Relaxed structures: Fm-3m KCl(110) on P63mc InN(11-20)

4 cells of KCl(110) on 3 of InN(11-20), with [001] along [1-100]; the film is strained by −1.7% and −2.7% in the plane and +2.0% along its normal. The learned potential PET-MAD placed the film on the substrate, for up to three pairs of terminations. DFT then relaxed up to 6 Å on each side of the interface, with the rest of the substrate held and the rest of the film rigid, and the same atoms of each slab alone.

The interface (36 Cl, 78 In, 36 K and 78 N atoms), relaxed in r2SCAN+rVV10:
228
Lattice="0 6.1322 0 -17.1691 0 0 0 0 56" pbc="T T F"
N -16.458 1.997 7.175
N -10.735 1.997 7.175
N -5.012 1.997 7.175
N -13.596 4.13 7.178
N -7.873 4.13 7.178
N -2.15 4.13 7.178
In -14.432 2.245 7.424
In -8.709 2.245 7.424
In -2.986 2.245 7.424
In -11.57 3.882 7.427
In -5.847 3.882 7.427
In -0.124 3.882 7.427
In -17.159 0.993 8.927
In -11.436 0.993 8.927
In -5.713 0.993 8.927
In -14.297 5.137 8.93
In -8.574 5.137 8.93
In -2.851 5.137 8.93
N -13.599 1.031 8.973
N -7.876 1.031 8.973
N -2.153 1.031 8.973
N -16.46 5.1 8.973
N -10.738 5.1 8.973
N -5.014 5.1 8.973
N -16.474 2.032 10.729
N -10.751 2.032 10.729
N -5.028 2.032 10.729
N -13.613 4.099 10.729
N -7.89 4.099 10.729
N -2.167 4.099 10.729
In -14.304 2.053 10.767
In -8.581 2.053 10.767
In -2.858 2.053 10.767
In -17.166 4.077 10.767
In -11.443 4.077 10.767
In -5.72 4.077 10.767
In -17.159 1.022 12.508
N -13.603 1.022 12.508
In -11.435 1.022 12.508
N -7.88 1.022 12.508
In -5.713 1.022 12.508
N -2.157 1.022 12.508
N -16.464 5.11 12.508
In -14.297 5.11 12.508
N -10.741 5.11 12.508
In -8.574 5.11 12.508
N -5.018 5.11 12.508
In -2.851 5.11 12.508
N -16.464 2.044 14.278
In -14.297 2.044 14.278
N -10.741 2.044 14.278
In -8.574 2.044 14.278
N -5.018 2.044 14.278
In -2.851 2.044 14.278
In -17.159 4.088 14.278
N -13.603 4.088 14.278
In -11.435 4.088 14.278
N -7.88 4.088 14.278
In -5.713 4.088 14.278
N -2.157 4.088 14.278
In -17.159 1.022 16.049
N -13.603 1.022 16.049
In -11.435 1.022 16.049
N -7.88 1.022 16.049
In -5.713 1.022 16.049
N -2.157 1.022 16.049
N -16.464 5.11 16.049
In -14.297 5.11 16.049
N -10.741 5.11 16.049
In -8.574 5.11 16.049
N -5.018 5.11 16.049
In -2.851 5.11 16.049
N -16.464 2.044 17.819
In -14.297 2.044 17.819
N -10.741 2.044 17.819
In -8.574 2.044 17.819
N -5.018 2.044 17.819
In -2.851 2.044 17.819
In -17.159 4.088 17.819
N -13.603 4.088 17.819
In -11.435 4.088 17.819
N -7.88 4.088 17.819
In -5.713 4.088 17.819
N -2.157 4.088 17.819
In -17.159 1.022 19.589
N -13.603 1.022 19.589
In -11.435 1.022 19.589
N -7.88 1.022 19.589
In -5.713 1.022 19.589
N -2.157 1.022 19.589
N -16.464 5.11 19.589
In -14.297 5.11 19.589
N -10.741 5.11 19.589
In -8.574 5.11 19.589
N -5.018 5.11 19.589
In -2.851 5.11 19.589
N -16.464 2.044 21.359
In -14.297 2.044 21.359
N -10.741 2.044 21.359
In -8.574 2.044 21.359
N -5.018 2.044 21.359
In -2.851 2.044 21.359
In -17.159 4.088 21.359
N -13.603 4.088 21.359
In -11.435 4.088 21.359
N -7.88 4.088 21.359
In -5.713 4.088 21.359
N -2.157 4.088 21.359
In -17.159 1.022 23.13
N -13.603 1.022 23.13
In -11.435 1.022 23.13
N -7.88 1.022 23.13
In -5.713 1.022 23.13
N -2.157 1.022 23.13
N -16.464 5.11 23.13
In -14.297 5.11 23.13
N -10.741 5.11 23.13
In -8.574 5.11 23.13
N -5.018 5.11 23.13
In -2.851 5.11 23.13
N -16.462 2.03 24.895
N -10.748 2.04 24.897
N -5.024 2.019 24.905
In -14.295 2.065 24.895
In -8.578 2.058 24.894
In -2.858 2.051 24.863
In -17.163 4.074 24.894
N -13.608 4.114 24.905
In -11.442 4.082 24.863
N -7.878 4.102 24.895
In -5.71 4.068 24.895
N -2.164 4.093 24.897
N -2.132 1.008 26.633
N -10.717 5.125 26.633
In -17.134 0.987 26.685
In -11.437 1.01 26.699
In -5.727 0.962 26.683
N -13.603 1.074 26.702
N -7.886 1.062 26.699
N -16.47 5.071 26.699
In -8.55 5.146 26.685
N -5.018 5.06 26.701
In -2.852 5.124 26.698
In -14.311 5.172 26.683
In -2.989 2.245 28.135
In -11.574 3.888 28.136
In -8.682 2.247 28.321
In -5.804 3.898 28.35
In -0.098 3.886 28.322
N -16.457 1.946 28.449
N -5.016 1.936 28.427
In -14.389 2.237 28.35
N -13.6 4.199 28.427
N -7.872 4.187 28.449
N -10.75 2.015 28.456
N -2.165 4.118 28.456
K -17.122 1.029 30.903
Cl -13.661 1.979 30.928
Cl -5.079 4.161 30.927
K -8.532 5.102 30.905
K -5.103 1.012 30.957
Cl -8.311 1.959 30.968
Cl -16.898 4.173 30.969
K -13.684 5.129 30.955
K -11.024 2.329 32.733
K -2.441 3.807 32.734
Cl -2.487 0.733 32.839
Cl -11.069 5.403 32.839
Cl -15.355 0.023 33.413
K -15.313 3.066 33.375
K -6.728 3.069 33.375
Cl -6.769 6.112 33.415
Cl -13.066 2.898 35.337
Cl -9.004 2.891 35.327
Cl -4.482 3.24 35.337
Cl -0.42 3.246 35.328
K -4.513 0.17 35.358
K -0.422 0.179 35.359
K -13.098 5.968 35.357
K -9.007 5.958 35.36
Cl -15.336 0.004 37.61
Cl -11.044 0.004 37.61
Cl -6.751 0.004 37.61
Cl -2.459 0.004 37.61
K -15.336 3.07 37.61
K -11.044 3.07 37.61
K -6.751 3.07 37.61
K -2.459 3.07 37.61
K -13.19 0.004 39.861
K -8.898 0.004 39.861
K -4.605 0.004 39.861
K -0.313 0.004 39.861
Cl -13.19 3.07 39.861
Cl -8.898 3.07 39.861
Cl -4.605 3.07 39.861
Cl -0.313 3.07 39.861
Cl -15.336 0.004 42.112
Cl -11.044 0.004 42.112
Cl -6.751 0.004 42.112
Cl -2.459 0.004 42.112
K -15.336 3.07 42.112
K -11.044 3.07 42.112
K -6.751 3.07 42.112
K -2.459 3.07 42.112
K -13.19 0.004 44.363
K -8.898 0.004 44.363
K -4.605 0.004 44.363
K -0.313 0.004 44.363
Cl -13.19 3.07 44.363
Cl -8.898 3.07 44.363
Cl -4.605 3.07 44.363
Cl -0.313 3.07 44.363
Cl -15.338 0.007 46.632
Cl -11.046 0.007 46.632
Cl -6.753 0.007 46.632
Cl -2.461 0.007 46.632
K -15.331 3.072 46.642
K -11.039 3.072 46.642
K -6.746 3.072 46.642
K -2.454 3.072 46.642
K -13.195 0.002 48.776
K -8.902 0.002 48.776
K -4.61 0.002 48.776
K -0.318 0.002 48.776
Cl -13.181 3.068 48.83
Cl -8.889 3.068 48.83
Cl -4.597 3.068 48.83
Cl -0.304 3.068 48.83

The strained slab of Fm-3m KCl(110) alone (36 Cl and 36 K atoms), relaxed in r2SCAN+rVV10:
72
Lattice="0 6.1322 0 -17.1691 0 0 0 0 32" pbc="T T F"
Cl -4.596 3.049 7.03
Cl -13.181 3.062 7.034
Cl -8.886 3.075 7.037
Cl -0.308 3.081 7.034
K -8.898 0.01 7.106
K -0.319 0.015 7.106
K -13.189 6.129 7.103
K -4.607 6.115 7.099
K -15.331 3.073 9.216
K -11.037 3.074 9.221
K -6.739 3.067 9.219
K -2.456 3.07 9.219
Cl -15.338 0.008 9.253
Cl -11.045 0.007 9.258
Cl -6.75 0.001 9.255
Cl -2.465 0.003 9.258
K -13.189 0.009 11.519
K -8.896 0.005 11.519
K -4.605 0.006 11.52
K -0.311 0.004 11.519
Cl -13.187 3.075 11.5
Cl -8.893 3.07 11.503
Cl -4.602 3.071 11.504
Cl -0.308 3.071 11.5
Cl -15.334 0.008 13.75
Cl -11.042 0.008 13.75
Cl -6.749 0.008 13.75
Cl -2.457 0.008 13.75
K -15.334 3.074 13.75
K -11.042 3.074 13.75
K -6.749 3.074 13.75
K -2.457 3.074 13.75
K -13.188 0.008 16.001
K -8.896 0.008 16.001
K -4.603 0.008 16.001
K -0.311 0.008 16.001
Cl -13.188 3.074 16.001
Cl -8.896 3.074 16.001
Cl -4.603 3.074 16.001
Cl -0.311 3.074 16.001
Cl -15.334 0.008 18.252
Cl -11.042 0.008 18.252
Cl -6.749 0.008 18.252
Cl -2.457 0.008 18.252
K -15.334 3.074 18.252
K -11.042 3.074 18.252
K -6.749 3.074 18.252
K -2.457 3.074 18.252
K -13.188 0.008 20.503
K -8.896 0.008 20.503
K -4.603 0.008 20.503
K -0.311 0.008 20.503
Cl -13.188 3.074 20.503
Cl -8.896 3.074 20.503
Cl -4.603 3.074 20.503
Cl -0.311 3.074 20.503
Cl -15.336 0.011 22.772
Cl -11.044 0.011 22.772
Cl -6.752 0.011 22.772
Cl -2.459 0.011 22.772
K -15.329 3.076 22.782
K -11.037 3.076 22.782
K -6.745 3.076 22.782
K -2.452 3.076 22.782
K -13.193 0.006 24.916
K -8.9 0.006 24.916
K -4.608 0.006 24.916
K -0.316 0.006 24.916
Cl -13.18 3.072 24.97
Cl -8.887 3.072 24.97
Cl -4.595 3.072 24.97
Cl -0.303 3.072 24.97
